Relaxed point defects in ZnAgGaTe3 (I-42d)

Each is one defect in a periodic cell, named by the atoms that it adds and removes. Nearby atoms may have rearranged, and its site needn't be the most stable one. Unless it was free, the lattice is the bulk crystal's, which may come from another functional.

One Ag vacancy (Ag35Ga36Te108Zn36, charge -1), relaxed in r2SCAN:
215
Lattice="18.8064 0 0 0 18.8064 0 9.4032 9.4032 18.2968" pbc="T T T"
Zn 3.124 3.121 0.026
Zn 9.404 3.122 0.009
Zn 15.692 3.111 0.022
Zn 0.009 6.246 0.021
Zn 6.261 6.263 0.003
Zn 12.552 6.257 0.009
Zn 3.122 9.405 0.02
Zn 9.403 9.398 0.017
Zn 15.682 9.393 0.019
Zn 6.255 12.543 0.011
Zn 12.548 12.536 0.002
Zn 18.794 12.56 0.02
Zn 3.115 15.691 0.022
Zn 9.403 15.676 0.007
Zn 15.679 15.677 0.024
Zn 6.248 18.808 0.022
Zn 12.561 18.797 0.019
Zn 18.802 18.801 0.037
Te 4.623 1.478 1.501
Te 10.917 1.476 1.48
Te 17.19 1.482 1.509
Te 1.61 4.752 1.512
Te 7.896 4.78 1.478
Te 14.177 4.78 1.478
Te 4.633 7.744 1.482
Te 10.918 7.744 1.482
Te 17.187 7.739 1.487
Te 1.622 11.067 1.487
Te 7.89 11.053 1.483
Te 14.176 11.056 1.484
Te 4.633 14.025 1.477
Te 10.912 14.017 1.476
Te 17.195 14.053 1.513
Te 1.618 17.32 1.507
Te 7.893 17.322 1.482
Te 14.186 17.323 1.5
Ag 6.261 3.133 2.976
Ag 12.539 3.135 2.977
Ag 6.257 9.402 2.977
Ag 12.542 9.403 2.977
Ag 18.805 9.404 2.977
Ag 6.259 15.673 2.979
Ag 12.536 15.672 2.974
Ag 18.891 3.038 3.075
Ga 15.687 6.25 3.084
Ga 3.128 6.253 3.074
Ga 9.402 6.263 3.071
Ga 9.401 12.537 3.07
Ga 3.123 12.558 3.083
Ga 15.676 12.551 3.074
Ag 18.716 15.772 3.075
Ga 3.09 18.84 3.125
Ga 9.403 18.803 3.073
Ga 15.717 18.768 3.123
Te 4.627 4.687 4.58
Te 10.912 4.703 4.58
Te 17.188 4.675 4.575
Te 7.894 7.837 4.573
Te 14.171 7.834 4.575
Te 20.432 7.834 4.578
Te 4.638 10.976 4.577
Te 10.915 10.973 4.579
Te 17.181 10.974 4.581
Te 7.895 14.106 4.575
Te 14.183 14.125 4.577
Te 20.426 14.135 4.57
Te 4.634 17.233 4.576
Te 10.914 17.24 4.582
Te 7.893 20.372 4.577
Te 14.173 20.381 4.569
Te 17.261 17.398 4.748
Te 20.353 20.217 4.744
Ga 21.895 21.898 6.046
Ga 9.401 3.133 6.086
Ga 3.131 9.406 6.084
Ga 9.401 9.405 6.084
Ga 15.673 9.405 6.086
Ga 9.401 15.675 6.087
Ga 15.718 15.719 6.053
Ga 21.894 15.725 6.124
Ga 15.715 21.888 6.122
Ag 6.263 6.265 6.169
Ag 12.553 6.261 6.186
Ag 18.805 6.254 6.177
Ag 6.259 12.551 6.186
Ag 12.551 12.551 6.17
Ag 18.814 12.557 6.174
Ag 6.254 18.808 6.181
Ag 12.557 18.811 6.179
Te 20.311 17.265 7.531
Te 17.296 20.343 7.529
Te 7.894 4.622 7.672
Te 14.181 4.601 7.67
Te 20.434 4.605 7.67
Te 4.643 7.919 7.668
Te 10.913 7.917 7.666
Te 17.182 7.918 7.668
Te 7.891 10.891 7.67
Te 14.162 10.889 7.673
Te 20.43 10.891 7.671
Te 4.624 14.205 7.669
Te 10.911 14.186 7.67
Te 17.18 14.2 7.673
Te 7.894 17.16 7.674
Te 14.174 17.153 7.676
Te 4.63 20.462 7.671
Te 10.912 20.455 7.669
Zn 9.403 6.27 9.144
Zn 15.672 6.263 9.143
Zn 21.935 6.259 9.131
Zn 6.267 9.403 9.143
Zn 12.537 9.403 9.144
Zn 18.806 9.403 9.145
Zn 9.402 12.539 9.145
Zn 15.676 12.548 9.136
Zn 21.941 12.543 9.145
Zn 6.262 15.672 9.143
Zn 12.543 15.677 9.139
Zn 18.855 15.723 9.087
Zn 9.403 18.808 9.147
Zn 21.88 18.76 9.069
Zn 15.728 18.852 9.08
Zn 6.26 21.935 9.134
Zn 12.542 21.941 9.144
Zn 18.757 21.885 9.076
Te 7.75 7.776 10.619
Te 14.02 7.775 10.62
Te 20.291 7.773 10.618
Te 11.054 11.032 10.62
Te 17.321 11.034 10.62
Te 23.591 11.031 10.62
Te 7.75 14.047 10.619
Te 14.019 14.045 10.622
Te 20.289 14.06 10.604
Te 11.055 17.297 10.623
Te 17.322 17.294 10.604
Te 23.571 17.302 10.597
Te 7.749 20.318 10.62
Te 14.039 20.313 10.601
Te 20.287 20.314 10.602
Te 17.324 23.547 10.596
Te 11.051 23.567 10.619
Te 23.59 23.566 10.619
Ag 9.402 9.403 12.115
Ag 15.672 9.401 12.114
Ag 21.938 9.402 12.116
Ag 9.401 15.671 12.119
Ag 15.676 15.678 12.108
Ag 21.942 15.672 12.112
Ag 9.402 21.938 12.12
Ag 15.672 21.94 12.113
Ag 21.93 21.931 12.107
Ga 12.54 12.541 12.21
Ga 25.075 12.539 12.21
Ga 18.812 12.553 12.198
Ga 12.554 18.812 12.195
Ga 18.805 18.803 12.181
Ga 25.058 18.801 12.191
Ga 12.535 25.074 12.208
Ga 18.799 25.058 12.19
Ga 25.07 25.071 12.205
Te 10.971 7.777 13.721
Te 17.242 7.767 13.716
Te 23.51 7.776 13.721
Te 7.84 11.033 13.72
Te 14.108 11.033 13.72
Te 20.375 11.04 13.717
Te 10.971 14.044 13.725
Te 23.511 14.048 13.723
Te 17.241 14.05 13.722
Te 7.83 17.305 13.717
Te 14.109 17.303 13.72
Te 20.374 17.303 13.716
Te 10.98 20.311 13.72
Te 17.246 20.312 13.717
Te 23.508 20.313 13.719
Te 7.838 23.572 13.721
Te 14.105 23.568 13.72
Te 20.375 23.568 13.718
Ga 9.409 12.534 15.241
Ga 15.674 12.543 15.235
Ga 21.948 12.538 15.235
Ga 9.404 18.809 15.234
Ga 15.677 18.814 15.231
Ga 21.941 18.806 15.231
Ga 9.401 25.083 15.238
Ga 15.668 25.079 15.236
Ga 21.943 25.075 15.233
Ag 12.539 9.407 15.325
Ag 18.808 9.404 15.321
Ag 25.078 9.405 15.324
Ag 12.54 15.677 15.327
Ag 18.812 15.677 15.33
Ag 25.08 15.673 15.332
Ag 12.537 21.945 15.332
Ag 18.807 21.941 15.33
Ag 25.078 21.94 15.327
Te 10.883 11.019 16.83
Te 17.147 11.022 16.827
Te 23.431 11.029 16.827
Te 14.177 14.037 16.83
Te 20.458 14.041 16.828
Te 26.726 14.039 16.828
Te 10.883 17.292 16.831
Te 17.153 17.299 16.828
Te 23.428 17.3 16.828
Te 14.182 20.31 16.831
Te 20.457 20.31 16.83
Te 26.727 20.317 16.834
Te 10.886 23.572 16.826
Te 17.152 23.568 16.827
Te 23.433 23.572 16.827
Te 14.18 26.583 16.827
Te 20.465 26.587 16.828
Te 26.725 26.588 16.829

Zn in place of one Ga atom (Ag36Ga35Te108Zn37, charge -1), relaxed in r2SCAN:
216
Lattice="18.8064 0 0 0 18.8064 0 9.4032 9.4032 18.2968" pbc="T T T"
Zn 9.407 3.132 0.008
Zn 15.674 3.135 0.004
Zn 3.137 9.411 0.004
Zn 15.674 9.394 0.004
Zn 3.136 15.671 0.004
Zn 9.403 15.675 0.009
Zn 15.667 15.664 -0.001
Te 4.644 1.482 1.474
Te 10.914 1.477 1.478
Te 17.182 1.479 1.474
Te 1.63 4.786 1.475
Te 7.894 4.787 1.473
Te 14.165 4.781 1.482
Te 17.188 7.745 1.477
Te 4.645 7.752 1.469
Te 10.911 7.752 1.467
Te 14.165 11.049 1.472
Te 1.621 11.056 1.48
Te 7.897 11.05 1.468
Te 4.644 14.021 1.477
Te 10.913 14.014 1.471
Te 17.18 14.015 1.473
Te 1.627 17.324 1.476
Te 7.893 17.327 1.481
Te 14.165 17.32 1.475
Ag 6.27 3.135 2.969
Ag 12.537 3.13 2.978
Ag 18.805 3.135 2.973
Ag 6.266 9.406 2.97
Ag 12.536 9.4 2.971
Ag 18.802 9.404 2.972
Ag 6.264 15.676 2.977
Ag 12.532 15.671 2.967
Ag 18.801 15.671 2.972
Ga 3.139 6.272 3.064
Ga 9.407 6.267 3.062
Ga 15.677 6.262 3.068
Ga 3.129 12.541 3.067
Ga 9.399 12.534 3.062
Ga 15.667 12.53 3.064
Ga 3.133 18.808 3.071
Ga 9.403 18.804 3.069
Ga 15.673 18.8 3.07
Te 4.642 4.703 4.574
Te 10.91 4.702 4.58
Te 17.179 4.7 4.583
Te 7.899 7.837 4.574
Te 14.169 7.833 4.575
Te 20.439 7.843 4.571
Te 4.638 10.976 4.578
Te 10.91 10.972 4.577
Te 17.175 10.967 4.577
Te 7.897 14.106 4.575
Te 14.166 14.104 4.569
Te 20.434 14.108 4.578
Te 4.637 17.242 4.582
Te 10.908 17.237 4.577
Te 17.177 17.237 4.585
Te 7.901 20.377 4.575
Te 14.172 20.373 4.578
Te 20.436 20.377 4.583
Ga 3.138 3.14 6.097
Ga 9.405 3.134 6.091
Ga 3.133 9.407 6.09
Ga 9.403 9.404 6.089
Ga 15.672 9.401 6.089
Ga 9.401 15.673 6.09
Ga 15.666 15.665 6.095
Ga 21.928 15.684 6.102
Ga 15.684 21.929 6.103
Ag 6.271 6.271 6.18
Ag 12.544 6.267 6.186
Ag 18.808 6.279 6.175
Ag 6.267 12.545 6.185
Ag 12.541 12.542 6.18
Ag 18.81 12.535 6.177
Ag 6.275 18.809 6.178
Ag 12.536 18.811 6.177
Ag 18.807 18.808 6.197
Te 7.898 4.622 7.675
Te 14.168 4.617 7.677
Te 20.427 4.632 7.662
Te 4.64 7.918 7.676
Te 10.91 7.916 7.676
Te 17.178 7.918 7.677
Te 7.897 10.89 7.675
Te 14.165 10.888 7.674
Te 20.436 10.89 7.676
Te 4.638 14.189 7.679
Te 10.909 14.186 7.676
Te 17.181 14.174 7.665
Te 7.896 17.156 7.675
Te 14.154 17.16 7.662
Te 20.435 17.153 7.692
Te 4.652 20.453 7.665
Te 10.909 20.454 7.676
Te 17.174 20.456 7.693
Zn 21.938 6.262 9.148
Zn 6.267 9.406 9.146
Zn 12.538 9.406 9.147
Zn 18.805 9.407 9.149
Zn 15.67 12.543 9.148
Zn 12.541 15.676 9.145
Zn 6.263 21.944 9.144
Zn 9.402 6.268 9.152
Zn 15.675 6.263 9.159
Zn 9.402 12.539 9.151
Zn 21.936 12.543 9.161
Zn 6.265 15.675 9.154
Zn 18.757 15.695 9.173
Zn 9.401 18.805 9.153
Zn 15.693 18.757 9.18
Zn 21.915 18.849 9.179
Zn 12.54 21.939 9.153
Zn 18.849 21.919 9.17
Te 7.754 7.783 10.621
Te 14.017 7.779 10.623
Te 20.287 7.777 10.621
Te 11.051 11.028 10.623
Te 17.322 11.037 10.626
Te 23.593 11.031 10.625
Te 7.751 14.045 10.625
Te 14.013 14.043 10.624
Te 20.286 14.057 10.619
Te 11.059 17.303 10.626
Te 17.322 17.303 10.64
Te 23.586 17.297 10.618
Te 7.747 20.317 10.621
Te 14.024 20.314 10.614
Te 20.282 20.308 10.641
Te 11.055 23.57 10.627
Te 17.323 23.556 10.622
Te 23.597 23.576 10.627
Ag 9.401 9.404 12.116
Ag 15.67 9.403 12.117
Ag 21.938 9.403 12.117
Ag 9.402 15.674 12.117
Ag 15.67 15.682 12.097
Ag 21.929 15.684 12.136
Ag 9.4 21.941 12.117
Ag 15.673 21.932 12.137
Ag 21.933 21.936 12.098
Ga 12.538 12.54 12.208
Ga 25.075 12.539 12.218
Ga 18.807 12.558 12.214
Ga 12.559 18.808 12.214
Zn 18.802 18.802 12.234
Ga 25.056 18.811 12.21
Ga 12.539 25.078 12.217
Ga 18.806 25.06 12.209
Ga 25.078 25.079 12.21
Te 10.966 7.779 13.721
Te 17.242 7.773 13.72
Te 23.509 7.775 13.722
Te 7.842 11.032 13.722
Te 14.105 11.035 13.722
Te 20.374 11.039 13.722
Te 10.973 14.044 13.721
Te 23.511 14.042 13.716
Te 17.237 14.059 13.723
Te 7.832 17.307 13.719
Te 14.108 17.303 13.732
Te 20.374 17.296 13.731
Te 10.977 20.314 13.718
Te 17.236 20.317 13.726
Te 23.501 20.308 13.73
Te 7.835 23.572 13.724
Te 14.103 23.576 13.718
Te 20.375 23.56 13.726
Ga 9.407 12.543 15.231
Ga 15.682 12.549 15.224
Ga 21.943 12.547 15.234
Ga 9.406 18.81 15.227
Ga 21.924 18.757 15.214
Ga 15.69 18.854 15.211
Ga 9.405 25.076 15.232
Ga 15.675 25.073 15.233
Ga 21.935 25.071 15.228
Ag 12.539 9.404 15.323
Ag 18.808 9.406 15.324
Ag 25.077 9.405 15.323
Ag 12.541 15.679 15.323
Ag 18.82 15.683 15.327
Ag 25.072 15.675 15.324
Ag 12.542 21.943 15.325
Ag 18.788 21.933 15.325
Ag 25.068 21.934 15.32
Te 10.892 11.035 16.82
Te 17.158 11.036 16.821
Te 23.428 11.031 16.822
Te 14.192 14.047 16.819
Te 20.451 14.036 16.83
Te 26.725 14.045 16.821
Te 10.89 17.307 16.821
Te 17.149 17.31 16.809
Te 23.435 17.3 16.835
Te 14.177 20.31 16.832
Te 20.467 20.309 16.808
Te 26.722 20.309 16.82
Te 10.888 23.569 16.822
Te 17.161 23.58 16.832
Te 23.422 23.566 16.82
Te 14.187 26.583 16.822
Te 20.455 26.581 16.824
Te 26.722 26.579 16.821
Zn 9.405 9.403 18.288
Zn 15.675 9.406 18.29
Zn 21.941 9.402 18.292
Zn 12.547 12.544 18.295
Zn 9.409 15.675 18.288
Zn 15.684 15.686 18.278
Zn 21.944 15.668 18.291
Zn 18.811 18.808 18.272
Zn 9.401 21.936 18.289
Zn 15.67 21.942 18.288
Zn 21.934 21.926 18.282
